Relaxed surfaces of PtNi2Co3 (C2)

Miller indices refer to the conventional cell with roughly a = 4.4 Å, b = 7.6 Å, c = 8.4 Å, beta = 99.8°. A slab's termination, or an adsorbate's site, needn't be the most stable one. Unless it was free, the lattice is the bulk crystal's, which may come from another functional.

A (001) slab (12 Co, 8 Ni and 4 Pt atoms, net moment 30.2 μB), relaxed in r2SCAN:
24
Lattice="4.4107 0 0 -2.2054 3.8166 0 0 0 28.5638" pbc="T T F"
Pt 2.198 3.811 7.094
Co 2.203 1.274 7.235
Ni -0.006 2.536 7.207
Co 3.636 1.267 9.19
Co 1.43 2.498 9.177
Ni -0.763 3.782 9.186
Co 2.197 1.271 11.127
Co 0.001 2.498 11.133
Ni 2.173 3.783 11.135
Co 3.632 1.297 13.143
Pt 1.406 0.002 13.213
Ni 1.433 2.527 13.171
Pt 3.004 0.002 15.351
Co 0.779 1.297 15.421
Ni -1.433 2.527 15.393
Co 2.214 1.271 17.437
Co -0.001 2.498 17.431
Ni -2.173 3.783 17.428
Co 0.775 1.267 19.374
Co -1.43 2.498 19.387
Ni 0.763 3.782 19.378
Co 2.208 1.274 21.329
Ni 0.006 2.536 21.357
Pt -2.198 3.811 21.47

A (001) slab with O added as an adsorbate (36 Co, 24 Ni, 1 O and 12 Pt atoms, net moment 91.2 μB), relaxed in r2SCAN with the first 36 atoms held:
73
Lattice="0 7.6332 0 -6.6161 3.8166 0 0 0 28.5638" pbc="T T F"
Pt -2.213 3.811 5.844
Pt -4.418 7.627 5.844
Pt -0.008 7.627 5.844
Co -2.208 1.274 5.985
Ni -0.006 2.536 5.957
Co -4.413 5.09 5.985
Co -0.002 5.09 5.985
Ni -2.212 6.352 5.957
Ni -4.417 10.169 5.957
Co -0.775 1.267 7.94
Co -2.981 2.498 7.927
Ni -5.174 3.782 7.936
Ni -0.763 3.782 7.936
Co -2.98 5.083 7.94
Co -5.186 6.314 7.927
Co -0.775 6.314 7.927
Ni -2.969 7.598 7.936
Co -5.186 8.9 7.94
Ni -2.238 3.783 9.885
Co -4.419 5.088 9.877
Co -0.008 5.088 9.877
Co -6.615 6.315 9.883
Co -2.205 6.315 9.883
Ni -4.443 7.6 9.885
Ni -0.033 7.6 9.885
Co -2.214 8.904 9.877
Co -4.41 10.132 9.883
Co -0.779 1.297 11.893
Ni -2.977 2.527 11.921
Co -2.985 5.114 11.893
Ni -5.183 6.343 11.921
Ni -0.772 6.343 11.921
Co -5.19 8.931 11.893
Pt -5.21 3.819 11.963
Pt -0.799 3.819 11.963
Pt -3.004 7.635 11.963
Ni -1.434 2.522 14.137
Pt -3.611 3.818 14.097
Ni -3.641 6.343 14.14
Pt -5.821 7.634 14.103
Pt -1.406 7.633 14.098
Ni -5.845 10.158 14.14
Co -5.838 5.114 14.166
Co -1.429 5.114 14.167
Co -3.635 8.929 14.166
Co -2.197 1.271 16.182
Co -0.001 2.489 16.176
Ni -2.173 3.781 16.174
Co -4.401 5.084 16.186
Co -2.206 6.31 16.178
Ni -4.375 7.599 16.173
Co -6.612 8.91 16.186
Co -4.412 10.132 16.175
Ni -6.581 11.413 16.176
Co -1.441 2.51 18.138
Ni -3.652 3.788 18.118
Co -5.833 5.086 18.127
Co -1.445 5.061 18.128
Co -3.649 6.297 18.134
Ni -5.857 7.595 18.109
Ni -1.441 7.591 18.11
Co -3.65 8.917 18.118
Co -5.819 10.125 18.139
Co -2.201 8.87 20.049
Ni -0.008 2.542 20.087
Co -0.005 5.082 20.054
Ni -2.208 6.374 20.077
Co -4.45 5.15 20.169
Pt -4.419 7.635 20.193
Pt -0.042 7.626 20.193
Ni -4.423 10.134 20.231
Pt -2.139 3.801 20.298
O -3.926 3.861 21.363

A (001) slab with O added as an adsorbate (36 Co, 24 Ni, 1 O and 12 Pt atoms, net moment 91.2 μB), relaxed in r2SCAN with the first 36 atoms held:
73
Lattice="0 7.6332 0 -6.6161 3.8166 0 0 0 28.5638" pbc="T T F"
Pt -2.213 3.811 5.844
Pt -4.418 7.627 5.844
Pt -0.008 7.627 5.844
Co -2.208 1.274 5.985
Ni -0.006 2.536 5.957
Co -4.413 5.09 5.985
Co -0.002 5.09 5.985
Ni -2.212 6.352 5.957
Ni -4.417 10.169 5.957
Co -0.775 1.267 7.94
Co -2.981 2.498 7.927
Ni -5.174 3.782 7.936
Ni -0.763 3.782 7.936
Co -2.98 5.083 7.94
Co -5.186 6.314 7.927
Co -0.775 6.314 7.927
Ni -2.969 7.598 7.936
Co -5.186 8.9 7.94
Ni -2.238 3.783 9.885
Co -4.419 5.088 9.877
Co -0.008 5.088 9.877
Co -6.615 6.315 9.883
Co -2.205 6.315 9.883
Ni -4.443 7.6 9.885
Ni -0.033 7.6 9.885
Co -2.214 8.904 9.877
Co -4.41 10.132 9.883
Co -0.779 1.297 11.893
Ni -2.977 2.527 11.921
Co -2.985 5.114 11.893
Ni -5.183 6.343 11.921
Ni -0.772 6.343 11.921
Co -5.19 8.931 11.893
Pt -5.21 3.819 11.963
Pt -0.799 3.819 11.963
Pt -3.004 7.635 11.963
Ni -1.428 2.525 14.142
Pt -3.605 3.818 14.098
Ni -3.635 6.343 14.141
Pt -5.812 7.635 14.099
Pt -1.401 7.634 14.097
Ni -5.838 10.159 14.141
Co -5.831 5.114 14.165
Co -1.421 5.114 14.172
Co -3.627 8.93 14.171
Co -2.188 1.269 16.185
Ni -2.164 3.777 16.177
Co -4.395 5.083 16.188
Co -6.603 6.313 16.185
Co -2.206 6.312 16.176
Ni -4.376 7.595 16.182
Co -6.597 8.904 16.188
Co -4.406 10.134 16.177
Ni -6.578 11.417 16.176
Co -1.391 2.489 18.139
Ni -3.635 3.801 18.128
Co -5.833 5.085 18.122
Co -1.43 5.095 18.108
Ni -5.864 7.596 18.143
Ni -1.424 7.592 18.127
Co -3.634 8.901 18.106
Co -5.836 10.149 18.138
Co -3.639 6.294 18.16
Co -2.202 1.286 20.048
Ni -4.364 2.523 20.084
Ni -2.173 6.343 20.095
Co -6.597 8.919 20.063
Pt -2.161 3.814 20.2
Co -4.328 5.08 20.177
Ni -6.576 6.397 20.237
Pt -4.358 7.666 20.198
Pt -0.015 7.586 20.291
O -5.695 5.261 21.396

A (001) slab with O added as an adsorbate (36 Co, 24 Ni, 1 O and 12 Pt atoms, net moment 91 μB), relaxed in r2SCAN with the first 36 atoms held:
73
Lattice="0 7.6332 0 -6.6161 3.8166 0 0 0 28.5638" pbc="T T F"
Pt -2.213 3.811 5.844
Pt -4.418 7.627 5.844
Pt -0.008 7.627 5.844
Co -2.208 1.274 5.985
Ni -0.006 2.536 5.957
Co -4.413 5.09 5.985
Co -0.002 5.09 5.985
Ni -2.212 6.352 5.957
Ni -4.417 10.169 5.957
Co -0.775 1.267 7.94
Co -2.981 2.498 7.927
Ni -5.174 3.782 7.936
Ni -0.763 3.782 7.936
Co -2.98 5.083 7.94
Co -5.186 6.314 7.927
Co -0.775 6.314 7.927
Ni -2.969 7.598 7.936
Co -5.186 8.9 7.94
Ni -2.238 3.783 9.885
Co -4.419 5.088 9.877
Co -0.008 5.088 9.877
Co -6.615 6.315 9.883
Co -2.205 6.315 9.883
Ni -4.443 7.6 9.885
Ni -0.033 7.6 9.885
Co -2.214 8.904 9.877
Co -4.41 10.132 9.883
Co -0.779 1.297 11.893
Ni -2.977 2.527 11.921
Co -2.985 5.114 11.893
Ni -5.183 6.343 11.921
Ni -0.772 6.343 11.921
Co -5.19 8.931 11.893
Pt -5.21 3.819 11.963
Pt -0.799 3.819 11.963
Pt -3.004 7.635 11.963
Ni -1.435 2.525 14.141
Pt -3.611 3.819 14.1
Ni -3.64 6.344 14.14
Pt -5.818 7.636 14.101
Pt -1.407 7.637 14.098
Ni -5.843 10.159 14.138
Co -5.839 5.114 14.169
Co -1.428 5.114 14.163
Co -3.633 8.933 14.168
Co -2.195 1.272 16.191
Co -0.01 2.497 16.179
Ni -2.174 3.782 16.186
Co -4.398 5.088 16.185
Co -2.202 6.311 16.169
Ni -4.377 7.605 16.173
Co -6.614 8.909 16.182
Co -4.407 10.134 16.187
Ni -6.58 11.413 16.168
Ni -3.646 3.785 18.146
Co -5.859 5.079 18.101
Co -1.445 5.072 18.123
Co -3.631 6.323 18.112
Ni -5.862 7.599 18.114
Ni -1.443 7.603 18.107
Co -3.638 8.92 18.137
Co -5.817 10.124 18.131
Co -1.454 2.499 18.162
Co -4.433 5.106 20.036
Ni -6.594 6.331 20.088
Ni -2.199 6.347 20.072
Co -6.612 8.906 20.053
Pt -4.425 7.59 20.195
Co -2.178 8.859 20.167
Pt -6.609 11.432 20.19
Pt -2.17 3.876 20.319
Ni -4.432 10.17 20.281
O -2.987 2.285 21.396
